Relaxed surfaces of CoNi3Sb4 (Pmma)

Miller indices refer to the conventional cell with roughly a = 5.1 Å, b = 3.9 Å, c = 13.6 Å. A slab's termination, or an adsorbate's site, needn't be the most stable one. Unless it was free, the lattice is the bulk crystal's, which may come from another functional.

A (001) slab (4 Co, 12 Ni and 16 Sb atoms), relaxed in RPBE with the first 16 atoms held:
32
Lattice="5.2038 0 0 0 7.959 0 0 0 26.9532" pbc="T T F"
Sb 3.903 1.99 5.991
Sb 3.903 5.969 5.991
Ni 2.637 0 7.172
Ni 5.169 0 7.172
Ni 2.637 3.979 7.172
Ni 5.169 3.979 7.172
Sb 1.301 1.99 8.123
Sb 1.301 5.969 8.123
Sb 3.903 0 9.426
Sb 3.903 3.979 9.426
Ni 0 1.99 10.539
Ni 2.602 1.99 10.539
Ni 0 5.969 10.539
Ni 2.602 5.969 10.539
Sb 1.301 0 11.714
Sb 1.301 3.979 11.714
Sb 3.903 1.99 12.85
Sb 3.903 5.969 12.85
Co 2.617 0 13.951
Co 5.188 0 13.951
Co 2.617 3.979 13.951
Co 5.188 3.979 13.951
Sb 1.301 1.99 15.006
Sb 1.301 5.969 15.006
Sb 3.903 0 16.304
Sb 3.903 3.979 16.304
Ni 0.033 1.99 17.277
Ni 2.569 1.99 17.277
Ni 0.033 5.969 17.277
Ni 2.569 5.969 17.277
Sb 1.301 0 18.46
Sb 1.301 3.979 18.46

A (001) slab with H added as an adsorbate (8 Co, 1 H, 24 Ni and 32 Sb atoms), relaxed in RPBE with the first 32 atoms held:
65
Lattice="5.2038 7.959 0 -5.2038 7.959 0 0 0 26.9532" pbc="T T F"
Sb -1.301 1.99 5.991
Sb -1.301 5.969 5.991
Sb 3.903 5.969 5.991
Sb -1.301 9.949 5.991
Ni -2.567 3.979 7.172
Ni -0.035 3.979 7.172
Ni -2.567 7.959 7.172
Ni -0.035 7.959 7.172
Ni 2.637 7.959 7.172
Ni 5.169 7.959 7.172
Ni -2.567 11.938 7.172
Ni -0.035 11.938 7.172
Sb 1.301 1.99 8.123
Sb -3.903 5.969 8.123
Sb 1.301 5.969 8.123
Sb 1.301 9.949 8.123
Sb -1.301 3.979 9.426
Sb -1.301 7.959 9.426
Sb 3.903 7.959 9.426
Sb -1.301 11.938 9.426
Ni 0 1.99 10.539
Ni -2.602 5.969 10.539
Ni 0 5.969 10.539
Ni 2.602 5.969 10.539
Ni -2.602 9.949 10.539
Ni 0 9.949 10.539
Ni 2.602 9.949 10.539
Ni 0 13.928 10.539
Sb 1.301 3.979 11.714
Sb -3.903 7.959 11.714
Sb 1.301 7.959 11.714
Sb 1.301 11.938 11.714
Sb -1.301 5.969 12.844
Sb 3.903 9.938 12.847
Sb -1.301 9.96 12.847
Sb 3.903 5.969 12.856
Co -2.59 3.974 13.941
Co -0.012 3.974 13.941
Co -2.59 7.964 13.941
Co -0.012 7.964 13.941
Co 2.61 7.951 13.963
Co 5.196 7.951 13.963
Co -2.594 11.946 13.963
Co -0.008 11.946 13.963
Sb 1.301 1.99 15.015
Sb -3.875 5.969 15.039
Sb 1.273 5.969 15.039
Sb 1.301 9.949 15.015
Sb -1.301 3.967 16.254
Sb -1.301 7.971 16.254
Sb 3.903 7.958 16.319
Sb -1.301 11.939 16.319
Ni 0.03 2.012 17.278
Ni 2.542 5.969 17.286
Ni -2.632 9.926 17.278
Ni 0.03 9.926 17.278
Ni 2.572 9.971 17.278
Ni 0.06 13.928 17.286
Ni -2.579 5.969 17.39
Ni -0.023 5.969 17.39
H -1.301 5.969 18.418
Sb 1.329 3.958 18.489
Sb -3.931 7.981 18.489
Sb 1.329 7.981 18.489
Sb 1.272 11.917 18.489

A (001) slab with H added as an adsorbate (8 Co, 1 H, 24 Ni and 32 Sb atoms), relaxed in RPBE with the first 32 atoms held:
65
Lattice="5.2038 7.959 0 -5.2038 7.959 0 0 0 26.9532" pbc="T T F"
Sb 1.301 3.979 5.982
Sb -3.903 7.959 5.982
Sb 1.301 7.959 5.982
Sb 1.301 11.938 5.982
Ni 0.032 1.99 7.165
Ni -2.634 5.969 7.165
Ni 0.032 5.969 7.165
Ni 2.57 5.969 7.165
Ni -2.634 9.949 7.165
Ni 0.032 9.949 7.165
Ni 2.57 9.949 7.165
Ni 0.032 13.928 7.165
Sb -1.301 3.979 8.142
Sb -1.301 7.959 8.142
Sb 3.903 7.959 8.142
Sb -1.301 11.938 8.142
Sb 1.301 1.99 9.432
Sb -3.903 5.969 9.432
Sb 1.301 5.969 9.432
Sb 1.301 9.949 9.432
Co 0 0 10.49
Co -2.602 3.979 10.49
Co 0 3.979 10.49
Co 2.602 3.979 10.49
Co -2.602 7.959 10.49
Co 0 7.959 10.49
Co 2.602 7.959 10.49
Co 0 11.938 10.49
Sb -1.301 1.99 11.588
Sb -1.301 5.969 11.588
Sb 3.903 5.969 11.588
Sb -1.301 9.949 11.588
Sb 1.299 3.992 12.728
Sb -3.905 7.959 12.723
Sb 1.3 7.959 12.74
Sb 1.299 11.926 12.728
Ni 0.006 1.995 13.881
Ni -2.613 5.965 13.882
Ni 0.003 5.978 13.913
Ni 2.593 5.977 13.914
Ni 0.003 9.94 13.913
Ni 2.593 9.941 13.914
Ni -2.613 9.953 13.882
Ni 0.006 13.923 13.881
Sb -1.304 3.98 15.013
Sb -1.336 7.959 15.043
Sb 3.929 7.959 15.04
Sb -1.304 11.938 15.013
Sb 1.299 2.001 16.263
Sb 1.297 5.972 16.34
Sb 1.297 9.946 16.34
Sb 1.299 13.917 16.263
Ni -2.573 4.004 17.261
Ni -0.033 3.954 17.261
Ni -0.07 7.959 17.273
Ni 2.662 7.959 17.274
Ni -2.573 11.913 17.261
Ni -0.033 11.964 17.261
Ni -5.187 7.959 17.376
Ni -2.632 7.959 17.387
H -3.916 7.959 18.411
Sb -1.275 5.945 18.463
Sb 3.872 5.947 18.461
Sb -1.275 9.973 18.463
Sb 3.872 9.971 18.461

A (001) slab with S added as an adsorbate (8 Co, 24 Ni, 1 S and 32 Sb atoms), relaxed in RPBE with the first 32 atoms held:
65
Lattice="5.2038 7.959 0 -5.2038 7.959 0 0 0 26.9532" pbc="T T F"
Sb -1.301 1.99 5.991
Sb -1.301 5.969 5.991
Sb 3.903 5.969 5.991
Sb -1.301 9.949 5.991
Ni -2.567 3.979 7.172
Ni -0.035 3.979 7.172
Ni -2.567 7.959 7.172
Ni -0.035 7.959 7.172
Ni 2.637 7.959 7.172
Ni 5.169 7.959 7.172
Ni -2.567 11.938 7.172
Ni -0.035 11.938 7.172
Sb 1.301 1.99 8.123
Sb -3.903 5.969 8.123
Sb 1.301 5.969 8.123
Sb 1.301 9.949 8.123
Sb -1.301 3.979 9.426
Sb -1.301 7.959 9.426
Sb 3.903 7.959 9.426
Sb -1.301 11.938 9.426
Ni 0 1.99 10.539
Ni -2.602 5.969 10.539
Ni 0 5.969 10.539
Ni 2.602 5.969 10.539
Ni -2.602 9.949 10.539
Ni 0 9.949 10.539
Ni 2.602 9.949 10.539
Ni 0 13.928 10.539
Sb 1.301 3.979 11.714
Sb -3.903 7.959 11.714
Sb 1.301 7.959 11.714
Sb 1.301 11.938 11.714
Sb -1.302 5.969 12.849
Sb 3.902 9.93 12.849
Sb -1.302 9.968 12.848
Sb 3.902 5.97 12.86
Co -2.593 3.968 13.939
Co -0.011 3.968 13.937
Co -2.593 7.971 13.939
Co -0.011 7.97 13.936
Co 2.606 3.993 13.97
Co 2.606 7.945 13.971
Co -0.005 11.954 13.97
Co -0.005 15.902 13.971
Sb 1.298 1.99 15.012
Sb 1.299 9.948 15.012
Sb -3.874 5.969 15.064
Sb 1.274 5.969 15.06
Sb -1.302 3.992 16.223
Sb -1.303 7.948 16.223
Sb 3.901 7.985 16.329
Sb -1.302 11.915 16.327
Ni 0.034 2.063 17.272
Ni 2.586 5.97 17.303
Ni -2.637 9.878 17.27
Ni 0.033 9.877 17.27
Ni 2.566 10.023 17.271
Ni 0.015 13.93 17.301
Ni -2.627 5.97 17.411
Ni 0.027 5.971 17.394
Sb 1.353 3.959 18.513
Sb -3.961 7.985 18.512
Sb 1.353 7.984 18.512
Sb 1.241 11.914 18.512
S -1.291 5.97 19.173

A (001) slab with S added as an adsorbate (8 Co, 24 Ni, 1 S and 32 Sb atoms), relaxed in RPBE with the first 32 atoms held:
65
Lattice="5.2038 7.959 0 -5.2038 7.959 0 0 0 26.9532" pbc="T T F"
Sb 1.301 3.979 5.982
Sb -3.903 7.959 5.982
Sb 1.301 7.959 5.982
Sb 1.301 11.938 5.982
Ni 0.032 1.99 7.165
Ni -2.634 5.969 7.165
Ni 0.032 5.969 7.165
Ni 2.57 5.969 7.165
Ni -2.634 9.949 7.165
Ni 0.032 9.949 7.165
Ni 2.57 9.949 7.165
Ni 0.032 13.928 7.165
Sb -1.301 3.979 8.142
Sb -1.301 7.959 8.142
Sb 3.903 7.959 8.142
Sb -1.301 11.938 8.142
Sb 1.301 1.99 9.432
Sb -3.903 5.969 9.432
Sb 1.301 5.969 9.432
Sb 1.301 9.949 9.432
Co 0 0 10.49
Co -2.602 3.979 10.49
Co 0 3.979 10.49
Co 2.602 3.979 10.49
Co -2.602 7.959 10.49
Co 0 7.959 10.49
Co 2.602 7.959 10.49
Co 0 11.938 10.49
Sb -1.301 1.99 11.588
Sb -1.301 5.969 11.588
Sb 3.903 5.969 11.588
Sb -1.301 9.949 11.588
Sb 1.299 3.963 12.726
Sb -3.902 7.959 12.738
Sb 1.3 7.96 12.724
Sb 1.3 11.956 12.726
Ni 0.01 1.977 13.926
Ni -2.613 5.984 13.928
Ni 0 5.963 13.879
Ni 2.6 5.963 13.875
Ni -2.613 9.935 13.926
Ni 0 9.956 13.879
Ni 2.601 9.956 13.876
Ni 0.01 13.94 13.927
Sb -1.302 3.98 15.016
Sb -1.305 11.939 15.016
Sb -1.275 7.96 15.064
Sb 3.878 7.959 15.058
Sb 1.299 5.981 16.221
Sb 1.301 9.938 16.22
Sb 1.3 2.013 16.358
Sb 1.3 13.902 16.358
Ni -0.033 4.057 17.259
Ni 2.633 4.058 17.261
Ni -2.577 7.957 17.294
Ni 5.176 7.957 17.294
Ni -0.034 11.859 17.255
Ni 2.635 11.859 17.261
Ni -0.023 7.963 17.393
Ni 2.626 7.958 17.375
Sb -1.243 2.017 18.486
Sb -1.358 5.938 18.486
Sb -1.365 9.98 18.486
Sb -1.248 13.899 18.487
S 1.313 7.946 19.151
